Relaxed point defects in GeSiO4 (P3121)

Each is one defect in a periodic cell, named by the atoms that it adds and removes. Nearby atoms may have rearranged, and its site needn't be the most stable one. Unless it was free, the lattice is the bulk crystal's, which may come from another functional.

Al in place of one Ge atom (AlGe11O48Si12, charge +3), loosely relaxed in r2SCAN:
72
Lattice="9.8997 0 0 4.9498 8.5734 0 0 0 11.0591" pbc="T T T"
Ge 1.351 2.336 0.027
Ge 6.385 2.288 0.026
Ge 13.632 6.628 0.022
O 5.42 6.602 0.544
O 2.969 2.602 0.606
O 10.36 6.873 0.612
O 7.958 2.649 0.684
Si 6.252 5.281 0.935
O 7.818 5.594 0.878
O 5.349 1.708 1.279
O 10.291 1.742 1.398
O 12.723 6.034 1.377
Si 3.82 1.901 1.798
Si 8.77 1.991 1.948
Si 11.189 6.249 1.864
O 3.239 0.467 2.227
O 8.133 0.56 2.344
O 5.839 4.588 2.306
O 10.624 4.802 2.328
O 3.737 2.867 3.114
O 11.084 7.267 3.124
O 8.758 2.963 3.246
Ge 4.732 4.211 3.638
O 5.721 7.889 3.55
O 0.775 0.639 3.684
Ge 9.694 4.359 3.744
Al 7.497 8.551 3.665
Ge 12.095 8.572 3.69
O 3.777 5.589 4.146
O 6.142 1.309 4.262
O 8.681 5.692 4.263
O 5.677 3.776 5.048
O 13.102 8.017 5.023
O 10.803 4.003 5.078
O 8.154 8.086 5.128
Si 3.82 6.579 5.43
Si 6.242 2.331 5.518
Si 8.757 6.666 5.576
O 7.773 2.552 6.011
O 5.35 6.809 5.955
O 10.284 6.877 6.095
O 2.875 3.007 6.524
Si 11.207 3.309 6.452
O 12.903 5.951 6.707
O 5.41 1.705 6.766
O 10.374 1.987 6.83
O 7.918 5.966 6.777
Ge 6.292 6.237 7.341
Ge 11.324 6.304 7.349
Ge 8.689 1.952 7.361
Ge 3.902 2.007 7.566
O 10.776 4.516 7.721
O 8.202 0.381 7.931
O 3.147 0.495 7.979
O 5.717 4.737 8.061
O 8.683 3.115 8.696
O 6.206 7.378 8.671
O 11.319 7.293 8.785
O 4.125 2.917 9.067
Si 9.751 4.234 9.12
Si 2.211 0.001 9.211
Si 7.287 0.005 9.217
Si 4.802 4.348 9.324
O 9.059 5.655 9.386
O 6.383 1.301 9.649
O 1.257 1.202 9.75
O 3.725 5.459 9.75
O 10.674 3.842 10.379
O 8.096 8.087 10.447
O 13.144 8.198 10.507
O 5.834 4.075 10.719
Ge 8.847 6.578 10.88

Al in place of one Ge atom (AlGe11O48Si12, charge +2, atomic moments summing to 0.9 μB), loosely relaxed in r2SCAN:
72
Lattice="9.8997 0 0 4.9498 8.5734 0 0 0 11.0591" pbc="T T T"
Ge 1.365 2.35 0.004
Ge 13.641 6.61 0.008
Ge 6.348 2.258 0.072
O 5.431 6.584 0.51
O 2.981 2.622 0.597
O 10.378 6.867 0.619
O 7.925 2.638 0.687
Si 6.264 5.275 0.927
O 7.829 5.585 0.854
O 5.309 1.68 1.32
O 10.297 1.79 1.347
O 12.738 6.011 1.365
Si 3.776 1.922 1.833
Si 8.797 1.981 1.918
Si 11.211 6.244 1.872
O 3.154 0.529 2.297
O 8.146 0.551 2.313
O 5.872 4.603 2.314
O 10.639 4.801 2.329
O 3.727 2.937 3.111
O 11.133 7.264 3.125
O 8.763 2.95 3.222
O 5.629 7.929 3.418
Ge 4.751 4.247 3.64
Al 2.369 0 3.688
Ge 7.195 0.001 3.688
Ge 9.702 4.332 3.734
O 0.677 0.641 3.944
O 6.181 1.312 4.249
O 3.809 5.627 4.152
O 8.678 5.643 4.26
O 5.684 3.776 5.047
O 10.821 3.978 5.062
O 8.103 8.047 5.082
O 13.096 8.027 5.064
Si 6.258 2.332 5.502
Si 3.848 6.596 5.457
Si 8.727 6.653 5.543
O 7.786 2.564 6.007
O 5.351 6.781 6.02
O 10.261 6.893 6.054
Si 11.213 3.303 6.447
O 2.879 2.992 6.525
O 12.878 5.939 6.69
O 5.428 1.707 6.755
O 7.933 5.951 6.778
O 10.38 1.992 6.854
Ge 11.301 6.319 7.303
Ge 8.691 1.966 7.363
Ge 6.316 6.226 7.368
Ge 3.916 1.992 7.555
O 10.763 4.527 7.691
O 8.184 0.406 7.943
O 3.194 0.467 7.976
O 5.761 4.721 8.104
O 8.678 3.133 8.694
O 11.298 7.302 8.748
O 6.254 7.364 8.704
O 4.122 2.908 9.054
Si 9.758 4.248 9.101
Si 2.249 0.002 9.217
Si 7.264 0.002 9.216
Si 4.808 4.329 9.333
O 9.067 5.668 9.381
O 1.303 1.214 9.726
O 6.348 1.276 9.685
O 3.724 5.443 9.736
O 10.709 3.857 10.332
O 8.139 8.108 10.46
O 13.132 8.171 10.49
O 5.811 4.049 10.744
Ge 8.865 6.584 10.88

Al in place of one Ge atom (AlGe26O108Si27, charge -1), relaxed in r2SCAN:
162
Lattice="7.4248 -4.2867 -11.0591 0 8.5734 -11.0591 7.4248 4.2867 11.0591" pbc="T T T"
O 8.662 5.6 -17.834
O 5.706 3.757 -17.071
Si 6.293 2.325 -16.587
O 7.811 2.54 -16.082
O 7.941 6.046 -15.309
Ge 8.788 1.951 -14.753
Ge 11.222 6.245 -14.765
Ge 6.309 6.243 -14.745
O 8.157 0.428 -14.155
O 5.674 4.721 -14.156
O 10.624 4.722 -14.148
O 8.73 3.071 -13.396
O 6.241 7.366 -13.392
O 11.201 7.355 -13.396
Si 7.221 -0.001 -12.902
Si 4.731 4.297 -12.904
Si 9.681 4.288 -12.904
O 6.256 1.208 -12.409
O 3.776 5.506 -12.41
O 8.718 5.495 -12.403
O 5.67 3.856 -11.651
O 3.197 8.139 -11.654
O 8.156 -0.43 -11.648
O 10.618 3.858 -11.645
O 8.137 8.144 -11.642
O 13.096 8.139 -11.647
Ge 6.294 2.334 -11.062
Ge 11.242 2.334 -11.059
Ge 8.762 6.619 -11.057
Ge 3.797 6.615 -11.04
O 7.923 2.558 -10.468
O 5.441 6.83 -10.471
O 10.392 6.846 -10.467
O 7.809 -2.542 -9.723
O 5.342 1.734 -9.715
O 10.291 1.74 -9.708
O 2.855 5.968 -9.722
O 7.813 6.019 -9.708
O 12.767 6.023 -9.717
Si 6.292 -2.324 -9.216
Si 3.816 1.962 -9.213
Si 8.762 1.955 -9.213
Si 6.281 6.238 -9.215
Si 11.243 6.248 -9.218
Si 1.336 6.256 -9.186
O 8.187 0.525 -8.719
O 5.721 4.802 -8.713
O 10.67 4.813 -8.72
O 3.2 9.103 -8.703
O 8.19 9.096 -8.716
O 13.132 9.104 -8.73
O 6.18 -1.288 -7.969
O 3.72 2.984 -7.958
O 8.668 2.989 -7.961
O 1.239 7.264 -7.972
O 6.193 7.265 -7.96
O 11.146 7.276 -7.964
Ge 7.207 -0.009 -7.359
Ge 4.716 4.296 -7.36
Ge 9.676 4.288 -7.372
Al 2.206 8.574 -7.37
Ge 7.184 8.574 -7.372
Ge 12.159 8.574 -7.372
O 6.19 1.299 -6.79
O 11.144 1.306 -6.788
O 3.711 5.578 -6.767
O 8.666 5.588 -6.784
O 13.605 5.578 -6.778
O 6.193 9.884 -6.786
O 11.145 9.873 -6.783
O 3.242 -0.525 -6.022
O 8.181 -0.498 -5.993
O 0.76 3.763 -6.022
O 5.722 3.76 -6.021
O 10.666 3.763 -6.02
O 3.193 8.043 -6.031
O 8.187 8.051 -6.026
Si 8.76 -1.968 -5.559
Si 3.817 -1.96 -5.527
Si 1.337 2.332 -5.533
Si 6.29 2.324 -5.535
Si 11.241 2.326 -5.531
Si 8.756 6.617 -5.528
Si 3.789 6.665 -5.543
O 5.342 -1.737 -5.03
O 10.28 -1.683 -5.024
O 2.867 2.544 -5.039
O 7.818 2.548 -5.036
O 12.768 2.55 -5.031
O 5.339 6.842 -5.047
O 10.285 6.836 -5.033
O 5.449 1.725 -4.278
O 10.4 1.733 -4.272
O 2.991 6.005 -4.268
O 7.913 6.016 -4.277
O 12.867 6.01 -4.276
O 5.441 10.315 -4.274
O 10.393 10.3 -4.278
Ge 8.767 1.946 -3.687
Ge 3.819 1.95 -3.688
Ge 13.72 1.951 -3.684
Ge 6.272 6.24 -3.702
Ge 11.241 6.241 -3.686
Ge 8.762 10.527 -3.689
O 3.196 0.427 -3.099
O 8.143 0.432 -3.085
O 13.097 0.429 -3.094
O 5.674 4.712 -3.095
O 10.618 4.718 -3.095
O 8.14 9.003 -3.101
O 3.774 3.073 -2.34
O 8.724 3.074 -2.34
O 13.681 3.077 -2.338
O 6.244 7.354 -2.341
O 11.201 7.366 -2.339
O 8.719 11.652 -2.343
Si 2.256 -0.002 -1.841
Si 7.195 0.004 -1.837
Si 12.156 -0.01 -1.842
Si 4.731 4.286 -1.844
Si 9.676 4.287 -1.843
Si 7.196 8.57 -1.849
O 1.305 1.216 -1.352
O 6.241 9.782 -1.354
O 6.242 1.219 -1.346
O 11.201 1.208 -1.349
O 3.773 5.499 -1.349
O 8.723 5.5 -1.348
O 5.669 3.859 -0.589
O 10.615 3.855 -0.589
O 8.14 8.141 -0.599
Ge 1.362 2.334 0.008
Ge 6.27 2.331 0.016
Ge 11.241 2.331 0
Ge 8.766 6.627 0.001
Ge 6.309 10.904 -0.001
O 2.99 2.562 0.584
O 7.911 2.555 0.591
O 12.866 2.562 0.59
O 5.447 6.846 0.591
O 10.399 6.839 0.587
O 7.941 11.099 0.563
O 10.284 1.735 1.346
O 7.817 6.023 1.348
O 5.339 1.728 1.362
Si 8.756 1.957 1.842
Si 6.29 6.25 1.849
Si 3.79 1.908 1.861
O 5.725 4.815 2.339
O 10.668 4.811 2.337
O 8.185 9.073 2.31
O 3.711 3 3.079
O 8.666 2.988 3.096
O 6.191 7.277 3.102
Ge 4.716 4.279 3.676
Ge 9.675 4.287 3.687
Ge 7.207 8.585 3.675
O 8.667 5.587 4.273
O 5.719 3.772 5.031
Si 6.281 2.335 5.529
O 7.814 2.553 6.022
O 7.924 6.013 6.781
